Relaxed structures from a DFT study of these cases:
- a Ga vacancy with added H near the interface of amorphous HfO2 on amorphous InGa3Zn2O8
- a Ga vacancy near the interface of amorphous HfO2 on amorphous InGa3Zn2O8

They can include metastable forms and reference structures, such as a clean host or a free molecule. Learned potentials proposed many of the starting structures, and made any amorphous part.

A periodic cell (Ga29Hf40In10O160Zn20, net moment 1 μB), relaxed in r2SCAN:
259
Lattice="11 0 0 0 11 0 0 0 25.96" pbc="T T T"
O 6.374 8.395 0.023
Ga 0.924 4.849 0.229
O 0.729 1.35 0.375
Ga 1.939 9.371 0.602
O 4.448 0.011 0.697
O 4.64 5.766 0.731
O 0.531 8.191 0.942
O 3.577 8.481 0.943
Zn 4.937 1.91 0.971
O 10.402 5.875 0.995
In 9.821 2.471 1.094
O 7.854 9.963 1.306
Zn 7.456 0.854 1.744
O 1.962 5.622 1.658
O 7.323 5.876 1.705
Zn 7.199 8.014 1.782
In 9.937 9.812 1.842
Zn 5.863 4.575 1.987
O 1.251 10.433 1.991
Ga 1.567 1.355 2.075
O 3.314 2.091 2.137
O 6.376 2.668 2.237
Ga 4.688 9.851 2.15
O 0.755 3.151 2.285
Ga 0.688 6.873 2.33
O 9.11 7.799 2.398
O 9.52 0.879 2.459
Zn 2.725 3.919 2.52
In 3.671 6.81 2.461
Ga 9.022 5.708 2.564
O 9.129 3.796 2.677
O 5.422 8.153 2.883
O 6.006 0.114 2.996
O 4.368 4.844 3.239
O 1.933 7.95 3.21
O 3.586 10.371 3.546
O 10.753 5.901 3.605
Zn 4.426 1.253 3.663
Zn 7.682 2.992 3.727
Ga 1.779 9.815 3.749
Ga 0.189 4.116 3.786
O 1.337 0.933 4.016
O 10.408 9.708 4.028
O 8.284 6.091 4.346
In 10.239 0.847 4.509
In 9.141 8.017 4.536
O 1.982 4.175 4.589
Ga 6.915 10.797 4.567
O 3.799 6.793 4.741
Ga 5.672 7.907 4.743
O 7.249 9.027 4.785
O 8.164 1.187 4.88
O 4.093 2.582 5.019
Ga 3.714 4.857 5.005
O 10.464 3.009 5.062
O 7.017 3.619 5.441
In 2.16 2.024 5.604
O 1.793 9.361 5.565
Ga 7.516 5.349 5.819
Ga 2.921 7.981 5.834
O 5.907 0.609 5.878
O 6.167 6.59 5.929
O 4.671 8.848 6.161
Zn 5.324 3.067 6.418
O 10.924 0.469 6.524
O 9.864 7.963 6.46
Zn 0.075 9.443 6.47
Ga 7.643 1.608 6.695
Ga 10.556 3.521 6.827
Ga 4.687 10.605 6.834
O 3.066 0.516 6.937
O 4.018 4.591 6.864
O 1.35 3.029 7.242
O 10.939 5.244 7.255
O 2.246 7.101 7.264
Zn 1.874 5.154 7.406
O 8.305 5.448 7.512
Zn 5.841 7.602 7.512
O 8.309 10.994 7.509
O 9.216 2.54 7.614
Ga 9.766 6.626 7.708
O 6.563 2.555 7.877
Ga 9.943 0.737 8.081
Ga 2.13 10.632 8.28
O 0.513 9.772 8.425
O 5.569 10.705 8.437
O 7.281 8.203 8.63
Ga 4.436 4.792 8.845
O 3.369 9.328 8.766
Ga 7.29 10.023 8.765
Zn 2.204 2.529 8.854
O 4.741 6.85 8.9
Ga 3.007 7.404 8.934
In 7.902 4.019 9.117
Zn 5.504 1.555 9.155
O 4.089 2.927 9.227
O 2.625 5.323 9.263
O 10.226 7.338 9.341
O 6.085 4.88 9.587
O 2.279 0.725 9.726
O 10.24 0.883 9.832
Ga 0.419 8.649 9.856
O 7.682 0.021 10.244
In 6.563 6.965 10.308
O 1.911 7.675 10.342
Ga 4.095 10.01 10.368
O 1.523 3.088 10.608
O 8.293 5.615 10.702
O 8.383 2.91 10.779
O 4.902 0.752 10.869
O 5.646 9.093 10.889
Zn 0.807 1.208 10.976
Ga 1.943 4.852 10.986
Ga 8.911 1.212 11.23
In 3.56 2.361 11.356
In 9.825 6.811 11.379
O 8.339 8.457 11.398
Ga 6.457 10.728 11.626
O 3.612 4.411 11.726
O 0.159 8.803 11.715
O 3.005 9.662 11.817
O 0.694 5.815 11.91
Zn 7.904 4.128 12.245
O 6.052 6.681 12.29
Ga 1.996 8.165 12.27
O 10.496 0.868 12.427
O 8.313 9.333 12.384
O 7.545 0.951 12.618
O 2.438 1.276 12.722
Ga 4.872 5.334 12.709
O 3.421 6.994 12.777
Zn 5.253 8.352 12.938
O 6.134 3.935 13.042
Zn 10.296 9.96 13.052
O 5.491 10.392 13.208
Zn 3.529 10.73 13.327
O 9.746 6.907 13.422
O 0.857 3.503 13.459
O 9.208 4.249 13.717
Hf 0.031 5.274 13.826
Hf 0.902 1.697 14.028
O 1.749 8.282 14.219
Hf 6.637 0.679 14.458
O 4.355 5.161 14.564
Zn 8.418 6.55 14.744
Hf 3.308 6.906 14.83
O 0.085 10.56 14.84
O 5.069 7.959 14.906
O 4.884 1.87 14.952
Hf 5.764 3.757 15.096
O 2.913 10.491 15.097
O 8.144 10.567 15.091
O 10.181 2.045 15.161
O 1.579 5.672 15.161
O 7.444 2.422 15.259
O 7.267 5.114 15.619
O 2.1 1.96 15.701
Hf 9.013 3.688 15.726
O 10.022 5.562 15.713
O 5.553 10.485 15.773
Hf 1.442 9.378 15.998
Hf 9.568 0.402 16.074
O 7.953 7.79 16.122
Hf 4.007 0.657 16.378
Hf 6.185 8.72 16.509
O 2.749 7.777 16.657
O 10.975 7.869 16.674
Hf 0.601 5.967 16.934
O 10.953 3.741 17.022
O 5.446 3.917 17.128
Hf 1.77 2.922 17.383
O 10.452 10.18 17.445
O 5.447 7.015 17.489
O 2.524 10.425 17.578
O 5.729 1.055 17.713
O 8.407 4.079 17.675
Hf 9.199 8.324 17.709
O 9.338 1.56 17.791
Hf 6.828 5.476 17.774
O 7.689 9.714 17.841
O 2.171 4.859 17.931
O 3.434 1.955 18.059
O 5.145 9.421 18.249
Hf 3.729 7.941 18.47
O 0.885 1.641 18.631
O 8.253 6.737 18.644
Hf 5.297 2.752 18.825
Hf 9.972 3.47 18.847
O 10.743 5.64 18.833
O 1.7 7.511 19.063
Hf 10.114 0.28 19.179
Hf 6.446 10.846 19.213
Hf 2.684 0.4 19.411
O 6.176 4.649 19.515
O 10.147 8.342 19.545
O 3.858 6.305 19.642
O 6.941 1.998 19.812
Hf 1.77 5.581 19.885
O 4.607 0.863 20.092
O 3.225 9.391 20.091
O 0.823 10.636 20.122
O 8.418 10.716 20.131
O 0.766 3.812 20.226
O 8.898 4.43 20.263
O 9.867 1.961 20.408
Hf 9.474 6.424 20.398
O 4.206 3.389 20.464
Hf 0.981 8.673 20.573
O 6.183 9.747 21.018
O 2.33 1.571 21.176
Hf 4.764 5.263 21.192
Hf 7.574 3.24 21.256
O 0.414 6.689 21.274
O 8.081 7.649 21.286
Hf 0.53 2.281 21.506
O 2.667 5.529 21.722
Hf 8.149 9.593 21.811
Hf 4.404 9.032 21.868
Hf 4.22 1.967 22.002
O 6.654 4.88 22.032
O 5.312 7.162 21.993
O 10.323 9.402 21.962
O 2.337 8.362 22.17
O 9.157 5.692 22.449
O 6.232 2.129 22.529
O 4.213 10.94 22.555
O 8.727 2.816 22.91
O 4.264 3.962 22.927
Hf 7.287 6.659 22.922
O 0.508 3.481 23.102
Hf 1.691 6.689 23.081
O 0.474 0.923 23.255
O 7.265 8.675 23.509
O 8.733 10.751 23.49
Hf 10.723 10.127 23.742
Hf 9.703 4.381 23.846
O 0.446 8.191 24.016
O 4.365 8.923 24.018
O 3.238 1.718 24.071
Hf 7.186 2.204 24.387
O 3.183 6.349 24.411
O 0.373 5.776 24.531
O 5.875 5.972 24.468
Hf 1.332 2.194 24.645
Hf 4.012 10.862 24.586
O 6.17 0.314 24.69
O 8.587 6.598 24.723
Hf 4.208 4.485 24.792
O 8.096 3.948 25.049
O 2.043 10.287 25.002
Hf 7.584 9.939 25.14
Hf 4.727 7.466 25.348
O 5.527 3.032 25.43
Hf 10.284 7.356 25.42
O 10.731 3.51 25.521
O 2.394 3.838 25.512
O 9.682 9.407 25.487
Zn 7.307 5.528 25.793
O 8.29 1.341 25.919

A periodic cell (Ga29Hf40In10O160Zn20, charge -1), relaxed in r2SCAN:
259
Lattice="11 0 0 0 11 0 0 0 25.96" pbc="T T T"
O 6.403 8.363 0.001
Ga 0.919 4.896 0.202
O 0.674 1.435 0.44
Ga 1.904 9.348 0.572
O 4.491 10.963 0.646
O 4.616 5.748 0.742
O 0.67 8.006 0.77
O 3.554 8.468 0.898
Zn 4.919 1.873 0.971
In 9.725 2.449 1.036
O 10.345 5.843 0.972
O 7.755 9.972 1.339
O 1.935 5.581 1.65
O 7.286 5.859 1.714
Zn 7.36 0.851 1.803
Zn 7.191 7.966 1.804
In 9.837 9.854 1.875
O 1.061 10.375 1.901
Ga 1.482 1.342 2.149
O 3.265 1.992 2.057
Zn 5.845 4.558 2.104
Ga 4.658 9.796 2.111
O 6.325 2.617 2.188
Ga 0.593 6.814 2.285
O 9.164 7.808 2.31
Zn 2.767 3.853 2.389
In 3.588 6.796 2.445
O 9.414 0.905 2.481
O 8.975 3.698 2.522
Ga 9.014 5.569 2.542
O 0.882 3.173 2.562
O 5.385 8.125 2.823
O 5.892 0.071 3.052
O 1.8 7.907 3.145
O 4.26 4.744 3.294
O 3.407 10.267 3.373
O 10.711 5.812 3.577
Zn 4.202 1.079 3.663
Zn 7.691 2.887 3.712
Ga 1.593 9.732 3.676
O 1.224 0.797 4.007
O 10.347 9.677 4.01
Ga 0.412 4.172 4.08
O 8.258 6.043 4.245
In 10.138 0.839 4.542
In 9.136 7.933 4.506
O 3.731 6.855 4.632
Ga 6.845 10.709 4.593
Ga 5.596 7.914 4.713
O 7.232 8.938 4.704
O 8.091 1.067 4.99
O 3.761 2.215 5.088
O 10.351 3.028 5.081
O 1.904 4.639 5.131
Ga 3.755 4.996 5.114
O 6.852 3.595 5.239
O 1.75 9.348 5.488
Ga 7.423 5.261 5.671
O 6.01 6.462 5.71
Ga 2.891 7.993 5.808
In 1.994 1.445 5.875
O 5.87 0.389 5.976
O 4.589 8.813 6.078
Zn 5.257 2.786 6.21
O 9.875 7.835 6.423
O 10.937 0.312 6.494
Zn 0.105 9.268 6.468
O 4.318 4.443 6.783
Ga 7.595 1.317 6.901
Ga 10.376 3.339 6.925
Ga 4.692 10.415 6.957
Zn 1.63 5.115 7.101
O 3.024 0.177 7.195
O 1.164 2.796 7.219
O 2.178 7.068 7.188
O 10.68 5.071 7.41
O 7.974 5.763 7.361
Zn 6.308 7.048 7.498
O 9.211 2.138 7.634
O 6.348 2.313 7.743
O 8.257 10.674 7.663
Ga 9.594 6.565 7.753
Ga 9.936 0.449 8.107
O 0.46 9.569 8.396
Ga 2.081 10.377 8.566
O 5.427 10.441 8.638
Ga 4.457 4.531 8.744
O 4.777 6.616 8.708
O 7.233 8.059 8.827
Zn 1.922 2.525 8.899
O 2.578 5.05 8.898
Ga 2.985 7.112 8.854
O 3.22 9.031 9.098
Ga 7.214 9.864 9.073
Zn 5.481 1.494 9.195
O 3.894 2.723 9.189
O 10.121 7.325 9.392
O 2.035 0.683 9.827
O 10.144 0.132 9.935
O 5.826 4.614 10.005
Ga 10.52 9.13 9.951
O 7.424 0.335 10.214
In 6.279 6.769 10.32
Ga 4.349 9.827 10.33
O 2.098 6.936 10.467
O 1.218 3.221 10.573
Ga 1.862 5.048 10.718
O 4.733 0.688 10.892
O 8.785 2.755 10.98
O 8.924 8.905 11.031
O 5.974 9.169 11.009
In 3.26 2.27 11.226
Zn 7.26 3.922 11.239
Zn 0.867 0.3 11.318
O 7.84 5.837 11.323
Ga 8.91 0.893 11.386
In 9.593 6.753 11.393
O 0.604 9.206 11.578
O 3.323 4.308 11.695
O 0.202 5.394 11.693
Ga 6.337 10.967 11.71
In 10.507 3.325 11.941
Ga 2.062 8.031 11.945
O 3.431 9.253 11.939
O 5.052 6.794 12.016
O 8.914 9.881 12.136
O 10.597 1.216 12.479
O 2.329 1.077 12.648
Ga 4.718 5.096 12.551
O 7.478 1.014 12.754
O 6.067 3.862 12.885
Zn 5.271 8.495 12.92
O 2.162 6.593 13.121
O 5.423 10.536 13.297
O 10.059 7.333 13.427
Zn 10.403 9.321 13.364
Zn 3.433 10.56 13.411
O 1.071 3.535 13.58
O 9.619 4.42 13.673
Hf 0.469 5.49 13.868
Hf 1.125 1.639 14.253
O 4.431 5.28 14.449
O 2.103 8.679 14.413
Hf 6.562 0.794 14.551
Zn 8.698 6.75 14.773
O 5.065 8.055 14.837
Hf 3.294 6.994 14.863
O 10.963 10.536 14.894
O 4.958 2.07 15.002
Hf 5.921 3.938 14.967
O 2.568 0.104 15.06
O 10.332 2.11 15.21
O 7.605 2.533 15.214
O 7.953 10.624 15.339
O 7.437 5.257 15.424
O 1.788 5.665 15.452
Hf 9.188 3.862 15.595
O 10.246 5.782 15.656
O 2.244 2.385 15.836
O 5.291 10.578 15.799
Hf 9.483 0.55 16.095
O 7.953 7.886 16.139
Hf 1.472 9.526 16.071
Hf 3.951 0.963 16.402
Hf 6.165 8.889 16.504
O 2.721 7.814 16.732
O 10.992 8.086 16.703
O 10.994 3.896 17.045
O 5.572 4.036 17.024
Hf 0.709 6.222 17.068
O 5.437 7.15 17.424
O 8.463 4.274 17.55
O 10.314 10.347 17.505
Hf 1.784 3.15 17.562
O 2.583 10.56 17.566
O 5.738 1.184 17.71
Hf 6.862 5.633 17.695
Hf 9.16 8.469 17.75
O 9.317 1.714 17.826
O 7.607 9.771 17.913
O 2.244 5.043 18.079
O 3.456 2.108 18.16
O 5.138 9.511 18.298
Hf 3.739 8.039 18.507
O 0.878 1.728 18.677
O 8.247 6.86 18.655
Hf 5.362 2.925 18.78
Hf 9.91 3.603 18.797
O 10.735 5.749 18.851
O 1.662 7.602 19.065
Hf 10.101 0.437 19.226
Hf 6.407 10.951 19.256
Hf 2.693 0.492 19.446
O 6.098 4.878 19.395
O 10.137 8.429 19.567
O 6.956 2.14 19.797
O 3.864 6.493 19.756
Hf 1.762 5.7 19.982
O 4.627 0.91 20.118
O 3.191 9.478 20.108
O 0.814 10.734 20.136
O 0.776 3.905 20.203
O 8.806 4.541 20.18
O 8.4 10.83 20.165
Hf 9.46 6.495 20.399
O 9.813 2.126 20.463
O 4.288 3.459 20.463
Hf 0.959 8.773 20.603
O 6.184 9.797 21.053
O 2.347 1.683 21.181
Hf 4.801 5.325 21.195
Hf 7.684 3.244 21.307
O 0.406 6.775 21.303
O 8.088 7.698 21.31
Hf 0.537 2.393 21.519
O 2.675 5.575 21.778
Hf 8.147 9.645 21.83
Hf 4.397 9.062 21.889
Hf 4.255 2.019 22.004
O 6.688 4.894 21.983
O 5.351 7.2 22.05
O 10.325 9.499 21.958
O 2.331 8.418 22.188
O 9.167 5.671 22.406
O 6.275 2.145 22.505
O 4.184 10.972 22.545
O 4.294 3.992 22.921
Hf 7.304 6.673 22.934
O 8.754 2.837 22.985
O 0.516 3.543 23.126
Hf 1.683 6.748 23.119
O 0.46 0.979 23.253
O 7.351 8.674 23.546
O 8.727 10.792 23.51
Hf 10.704 10.185 23.765
Hf 9.669 4.45 23.922
O 0.356 8.221 23.975
O 4.362 8.943 24.023
O 3.225 1.751 24.074
Hf 7.173 2.181 24.398
O 3.178 6.372 24.421
O 0.361 5.818 24.533
O 5.876 5.951 24.47
O 6.138 0.31 24.62
Hf 3.981 10.884 24.581
Hf 1.318 2.218 24.674
O 8.602 6.439 24.697
Hf 4.215 4.487 24.801
O 1.99 10.334 24.995
O 8.108 3.874 25.152
Hf 7.558 9.982 25.182
O 5.506 3.007 25.4
Hf 10.238 7.394 25.428
Hf 4.731 7.47 25.36
O 10.736 3.531 25.534
O 2.389 3.858 25.512
O 9.665 9.431 25.536
Zn 7.26 5.464 25.823
O 8.246 1.229 25.89

A periodic cell (Ga29Hf40In10O160Zn20, charge -3), relaxed in r2SCAN:
259
Lattice="11 0 0 0 11 0 0 0 25.96" pbc="T T T"
O 6.352 8.426 0.068
O 1.255 1.288 0.243
Ga 1.867 9.27 0.47
Ga 0.841 4.413 0.618
O 4.506 5.809 0.585
O 4.311 10.984 0.626
O 0.604 7.938 0.764
O 3.529 8.448 0.838
In 9.292 2.515 0.938
Zn 4.699 1.92 0.999
O 10.372 5.676 0.965
O 7.791 10.044 1.427
O 1.969 5.448 1.742
In 9.89 9.835 1.714
O 7.147 5.75 1.809
Zn 7.104 7.937 1.828
Zn 7.103 0.794 1.892
O 1.144 10.251 1.873
O 10.178 0.97 2.142
Ga 1.2 1.286 2.072
O 6.245 2.498 2.061
Ga 4.484 9.74 2.061
O 0.714 3.235 2.239
Ga 0.628 6.701 2.228
O 9.053 7.683 2.227
O 3.159 1.969 2.293
In 3.612 6.696 2.334
Ga 8.936 5.628 2.523
O 8.922 3.732 2.574
Zn 6.087 4.306 2.744
Zn 2.775 3.786 2.761
O 5.262 8.035 2.825
O 1.845 7.747 3.094
O 5.67 10.935 3.067
O 4.317 4.912 3.425
O 3.336 10.041 3.487
O 10.662 5.811 3.556
Ga 1.539 9.513 3.632
Zn 3.965 0.9 3.707
O 10.358 9.584 3.824
Ga 0.243 4.087 3.882
O 1.231 0.824 4.037
O 8.152 0.899 4.012
Zn 8.13 2.847 4.089
O 8.248 6.017 4.309
In 10.168 0.671 4.414
In 9.118 7.924 4.418
Ga 6.879 10.642 4.441
O 7.181 8.851 4.544
O 1.977 4.163 4.598
Ga 5.472 7.923 4.684
O 6.58 3.736 4.803
O 10.173 2.949 4.944
O 3.537 6.966 4.955
Ga 3.471 5.14 5.166
O 1.541 9.257 5.492
O 3.952 1.374 5.595
Ga 7.245 5.261 5.625
O 5.978 6.553 5.787
O 6.312 0.233 6.031
In 1.835 1.056 6.025
Zn 5.218 2.863 6.076
Ga 2.86 8.197 6.147
O 4.657 8.936 6.199
O 9.747 7.894 6.369
O 10.733 0.26 6.512
O 4.148 4.442 6.72
Ga 4.603 10.807 6.746
Ga 10.527 3.377 6.766
Zn 0.054 9.248 6.764
O 10.83 5.154 6.915
O 1.166 2.605 7.199
O 8.157 5.051 7.216
O 2.817 10.752 7.317
Zn 5.734 7.579 7.391
O 6.415 2.514 7.507
Ga 9.373 6.448 7.482
Ga 7.004 0.755 7.749
O 9.32 2.394 7.733
O 2.196 7.56 7.73
O 8.414 10.531 7.923
Zn 1.083 5.911 8.136
Ga 9.924 0.665 8.229
O 7.499 7.529 8.221
O 5.42 10.945 8.408
Ga 4.287 4.692 8.636
O 0.457 9.714 8.674
In 7.789 3.555 8.843
O 4.65 6.742 8.756
Zn 1.856 2.506 8.925
O 10.495 6.805 8.888
Ga 7.908 9.123 9.01
Ga 2.247 10.23 8.973
O 3.76 2.941 9.113
Zn 5.306 1.818 9.36
O 6.005 4.611 9.445
O 2.535 5.5 9.472
Ga 3.012 7.431 9.481
O 7.299 1.489 9.587
O 3.605 9.215 9.696
Ga 10.9 8.306 9.847
O 2.003 0.726 9.97
O 9.944 0.904 10.069
In 6.347 6.609 10.086
O 9.236 8.918 10.265
O 6.548 9.012 10.337
O 8.788 3.841 10.63
O 1.322 3.113 10.663
O 1.499 7.851 10.663
Ga 4.985 10.048 10.72
O 4.863 0.871 10.995
Zn 0.507 0.33 11.143
Ga 8.272 0.975 11.052
Ga 1.929 4.866 11.202
O 7.996 6.666 11.258
In 3.191 2.028 11.371
O 0.217 5.308 11.647
In 10.427 3.263 11.744
O 3.544 4.082 11.758
O 4.99 6.761 11.752
Ga 8.089 8.53 11.756
O 0.234 9.686 12.098
O 8.132 10.438 12.139
Zn 8.067 4.913 12.15
O 7.747 1.915 12.526
Ga 4.804 5.129 12.505
O 4.723 9.561 12.473
Ga 1.103 8.12 12.594
O 10.729 1.361 12.673
O 2.168 6.468 12.936
O 2.554 0.886 12.977
O 6.392 4.371 13.002
Zn 5.681 8.041 13.171
Zn 9.874 10.514 13.183
O 1.156 3.607 13.405
O 10.563 7.389 13.431
O 7.578 8.129 13.471
O 9.461 4.413 13.561
Zn 3.416 10.233 13.631
Hf 0.306 5.489 13.728
Hf 7.157 0.932 14.099
Hf 1.208 1.806 14.167
O 2.08 8.701 14.185
O 4.339 5.257 14.387
Zn 8.922 7.316 14.601
O 5.39 2.061 14.656
Hf 3.157 6.919 14.74
O 8.707 10.762 14.75
Hf 5.829 4.045 14.978
O 4.899 7.968 14.962
O 0.426 0.035 15.24
O 5.927 10.639 15.349
O 8.022 2.239 15.386
O 10.61 2.446 15.365
O 1.665 5.633 15.352
O 2.616 2.321 15.616
O 7.356 5.149 15.583
O 10.125 5.868 15.59
O 3.212 10.594 15.557
Hf 9.196 4.026 15.708
Hf 9.664 0.865 16.101
Hf 4.486 0.997 16.146
Hf 1.473 9.54 16.137
O 7.911 7.856 16.206
Hf 6.127 8.874 16.422
O 2.607 7.67 16.635
O 10.927 8.114 16.679
O 5.428 3.952 16.981
Hf 0.695 6.233 17.024
O 0.047 4.058 17.089
Hf 1.864 3.073 17.3
O 5.429 7.196 17.53
O 10.083 10.394 17.513
O 5.905 1.207 17.623
O 8.493 4.31 17.618
Hf 6.864 5.666 17.704
Hf 9.111 8.51 17.75
O 9.389 1.828 17.922
O 7.471 9.739 17.888
O 2.15 10.082 17.902
O 3.499 1.938 17.971
O 2.266 4.925 18.03
O 4.921 9.711 17.975
Hf 3.633 8.111 18.418
O 0.971 1.719 18.5
O 8.217 6.858 18.686
Hf 5.317 2.888 18.772
Hf 10.009 3.64 18.851
O 10.738 5.781 18.86
O 1.622 7.552 19.015
Hf 10.056 0.417 19.247
Hf 6.388 10.95 19.231
Hf 2.663 0.474 19.335
O 6.061 4.822 19.347
O 10.11 8.449 19.552
O 3.823 6.544 19.729
O 6.922 2.111 19.798
Hf 1.752 5.66 19.913
O 4.625 0.914 20.012
O 3.212 9.454 20.109
O 8.355 10.798 20.147
O 0.733 3.879 20.214
O 8.818 4.525 20.209
O 0.76 10.803 20.197
O 4.218 3.455 20.411
Hf 9.445 6.487 20.409
O 9.805 2.099 20.485
Hf 0.945 8.779 20.542
O 6.145 9.735 20.973
O 2.347 1.652 21.087
Hf 4.739 5.334 21.159
Hf 7.645 3.245 21.299
O 0.374 6.772 21.257
O 8.066 7.672 21.322
Hf 0.528 2.315 21.494
O 2.622 5.539 21.725
Hf 4.349 9.02 21.849
Hf 8.112 9.605 21.831
O 6.634 4.878 21.943
O 10.287 9.455 21.931
Hf 4.207 2.01 21.96
O 5.323 7.165 22.05
O 2.263 8.389 22.149
O 9.108 5.642 22.443
O 6.211 2.11 22.474
O 4.157 10.942 22.476
O 4.248 4 22.89
O 8.602 2.85 23.038
O 0.388 3.512 23.05
Hf 7.281 6.623 22.95
Hf 1.591 6.689 23.079
O 0.446 0.917 23.194
O 8.712 10.728 23.503
O 7.326 8.63 23.57
Hf 10.712 10.11 23.739
O 3.215 1.727 23.928
O 0.275 8.134 23.941
Hf 9.644 4.403 23.963
O 4.356 8.948 23.971
O 3.158 6.411 24.311
Hf 7.007 2.151 24.392
O 0.246 5.729 24.433
O 5.883 5.926 24.453
Hf 3.897 10.854 24.523
O 6.058 0.258 24.588
Hf 1.338 2.213 24.566
Hf 4.106 4.523 24.79
O 8.525 6.308 24.78
O 1.931 10.109 24.816
Hf 7.541 9.992 25.196
O 8.098 3.74 25.344
Hf 4.736 7.462 25.28
O 5.378 2.991 25.351
Hf 10.228 7.23 25.397
O 10.682 3.294 25.537
O 2.312 3.866 25.462
O 9.637 9.361 25.523
O 8.11 1.107 25.827
Zn 7.1 5.322 25.916
